Relaxed structures: Ag3TaSSe3

Biaxial strain was applied to Ag3TaSSe3 in the (0001) plane. Positive strain is tensile. Indices refer to the conventional cell of the ordered crystal (R3m). On the cubic axes of the simpler crystal in which S and Se aren't told apart, (0001) is of the type {111}. The atoms and the rest of the lattice relaxed, so that the only stress is the imposed one.

Ag3TaSSe3 (R3m), relaxed in r2SCAN+D3(BJ)-ATM+SOC (our DFT code):
{"group": "R3m", "cell": {"a": 8.543, "c": 10.908}, "sites": [["Ag", "9b", 0.1668, 0.3336, 0.6664], ["S", "3a", 0, 0, 0.0448], ["Se", "9b", 0.1751, 0.3501, 0.4255], ["Ta", "3a", 0, 0, 0.8324]]}

Ag3TaSSe3 (R3m), relaxed in rev-vdW-DF2 (CP2K):
{"group": "R3m", "cell": {"a": 8.602, "c": 11.048}, "sites": [["Ag", "9b", 0.0004, 0.5002, 0.3328], ["S", "3a", 0, 0, 0.0435], ["Se", "9b", 0.1743, 0.3486, 0.4261], ["Ta", "3a", 0, 0, 0.8328]]}

Ag3TaSSe3 (R3m), -0.75% biaxial strain in the (0001) plane, relaxed in r2SCAN (our DFT code):
{"group": "R3m", "cell": {"a": 8.574, "c": 11.09}, "sites": [["Ag", "9b", 0.001, 0.5005, 0.3323], ["S", "3a", 0, 0, 0.0416], ["Se", "9b", 0.1759, 0.3518, 0.4272], ["Ta", "3a", 0, 0, 0.8329]]}

Ag3TaSSe3 (R3m), -0.75% biaxial strain in the (0001) plane, relaxed in PBEsol (VASP):
{"group": "R3m", "cell": {"a": 8.411, "c": 10.843}, "sites": [["Ag", "9b", 0.1667, 0.3335, 0.6659], ["S", "3a", 0, 0, 0.0466], ["Se", "9b", 0.1726, 0.3452, 0.4253], ["Ta", "3a", 0, 0, 0.8327]]}

Ag3TaSSe3 (R3m), -0.75% biaxial strain in the (0001) plane, relaxed in r2SCAN+D3(BJ)-ATM+SOC (our DFT code):
{"group": "R3m", "cell": {"a": 8.481, "c": 11.001}, "sites": [["Ag", "9b", 0.0015, 0.5008, 0.3321], ["S", "3a", 0, 0, 0.0434], ["Se", "9b", 0.1738, 0.3476, 0.4267], ["Ta", "3a", 0, 0, 0.833]]}

Ag3TaSSe3 (R3m), -0.75% biaxial strain in the (0001) plane, relaxed in rev-vdW-DF2 (CP2K):
{"group": "R3m", "cell": {"a": 8.54, "c": 11.138}, "sites": [["Ag", "9b", 0.0021, 0.5011, 0.3319], ["S", "3a", 0, 0, 0.0422], ["Se", "9b", 0.173, 0.3461, 0.4272], ["Ta", "3a", 0, 0, 0.8333]]}

Ag3TaSSe3 (R3m), -1.5% biaxial strain in the (0001) plane, relaxed in r2SCAN (our DFT code):
{"group": "R3m", "cell": {"a": 8.509, "c": 11.18}, "sites": [["Ag", "9b", 0.0027, 0.5014, 0.3315], ["S", "3a", 0, 0, 0.0402], ["Se", "9b", 0.1746, 0.3492, 0.4283], ["Ta", "3a", 0, 0, 0.8334]]}

Ag3TaSSe3 (R3m), -1.5% biaxial strain in the (0001) plane, relaxed in PBEsol (VASP):
{"group": "R3m", "cell": {"a": 8.347, "c": 10.929}, "sites": [["Ag", "9b", 0.0015, 0.5008, 0.3317], ["S", "3a", 0, 0, 0.0453], ["Se", "9b", 0.1713, 0.3425, 0.4265], ["Ta", "3a", 0, 0, 0.8332]]}

Ag3TaSSe3 (R3m), -1.5% biaxial strain in the (0001) plane, relaxed in r2SCAN+D3(BJ)-ATM+SOC (our DFT code):
{"group": "R3m", "cell": {"a": 8.416, "c": 11.096}, "sites": [["Ag", "9b", 0.0034, 0.5017, 0.3312], ["S", "3a", 0, 0, 0.0421], ["Se", "9b", 0.1725, 0.345, 0.4279], ["Ta", "3a", 0, 0, 0.8335]]}

Ag3TaSSe3 (R3m), -1.5% biaxial strain in the (0001) plane, relaxed in rev-vdW-DF2 (CP2K):
{"group": "R3m", "cell": {"a": 8.476, "c": 11.236}, "sites": [["Ag", "9b", 0.0041, 0.502, 0.331], ["S", "3a", 0, 0, 0.0408], ["Se", "9b", 0.1717, 0.3435, 0.4285], ["Ta", "3a", 0, 0, 0.8339]]}

Ag3TaSSe3 (R3m), -2.25% biaxial strain in the (0001) plane, relaxed in r2SCAN (our DFT code):
{"group": "R3m", "cell": {"a": 8.445, "c": 11.272}, "sites": [["Ag", "9b", 0.0046, 0.5023, 0.3306], ["S", "3a", 0, 0, 0.039], ["Se", "9b", 0.1733, 0.3466, 0.4294], ["Ta", "3a", 0, 0, 0.8339]]}

Ag3TaSSe3 (R3m), -2.25% biaxial strain in the (0001) plane, relaxed in PBEsol (VASP):
{"group": "R3m", "cell": {"a": 8.284, "c": 11.016}, "sites": [["Ag", "9b", 0.0033, 0.5016, 0.3309], ["S", "3a", 0, 0, 0.044], ["Se", "9b", 0.1699, 0.3399, 0.4276], ["Ta", "3a", 0, 0, 0.8337]]}

Ag3TaSSe3 (R3m), -2.25% biaxial strain in the (0001) plane, relaxed in r2SCAN+D3(BJ)-ATM+SOC (our DFT code):
{"group": "R3m", "cell": {"a": 8.352, "c": 11.192}, "sites": [["Ag", "9b", 0.0054, 0.5027, 0.3303], ["S", "3a", 0, 0, 0.0407], ["Se", "9b", 0.1712, 0.3425, 0.4291], ["Ta", "3a", 0, 0, 0.8341]]}

Ag3TaSSe3 (R3m), -2.25% biaxial strain in the (0001) plane, relaxed in rev-vdW-DF2 (CP2K):
{"group": "R3m", "cell": {"a": 8.411, "c": 11.332}, "sites": [["Ag", "9b", 0.0061, 0.5031, 0.3301], ["S", "3a", 0, 0, 0.0394], ["Se", "9b", 0.1704, 0.3408, 0.4296], ["Ta", "3a", 0, 0, 0.8344]]}

Ag3TaSSe3 (R3m), -2.25% biaxial strain in the (0001) plane, other dimensions held, relaxed in r2SCAN (our DFT code):
{"group": "R3m", "cell": {"a": 8.445, "c": 10.999}, "sites": [["Ag", "9b", 0.002, 0.501, 0.3319], ["S", "3a", 0, 0, 0.0437], ["Se", "9b", 0.1731, 0.3461, 0.4269], ["Ta", "3a", 0, 0, 0.8332]]}

Ag3TaSSe3 (R3m), -2.25% biaxial strain in the (0001) plane, other dimensions held, relaxed in PBEsol (VASP):
{"group": "R3m", "cell": {"a": 8.284, "c": 10.758}, "sites": [["Ag", "9b", 0.0011, 0.5005, 0.332], ["S", "3a", 0, 0, 0.0488], ["Se", "9b", 0.1696, 0.3393, 0.425], ["Ta", "3a", 0, 0, 0.833]]}

Ag3TaSSe3 (R3m), -2.25% biaxial strain in the (0001) plane, other dimensions held, relaxed in r2SCAN+D3(BJ)-ATM+SOC (our DFT code):
{"group": "R3m", "cell": {"a": 8.352, "c": 10.907}, "sites": [["Ag", "9b", 0.0027, 0.5014, 0.3316], ["S", "3a", 0, 0, 0.0457], ["Se", "9b", 0.1709, 0.3418, 0.4263], ["Ta", "3a", 0, 0, 0.8333]]}

Ag3TaSSe3 (R3m), -2.25% biaxial strain in the (0001) plane, other dimensions held, relaxed in rev-vdW-DF2 (CP2K):
{"group": "R3m", "cell": {"a": 8.411, "c": 11.042}, "sites": [["Ag", "9b", 0.0034, 0.5017, 0.3314], ["S", "3a", 0, 0, 0.0446], ["Se", "9b", 0.1701, 0.3401, 0.4269], ["Ta", "3a", 0, 0, 0.8337]]}
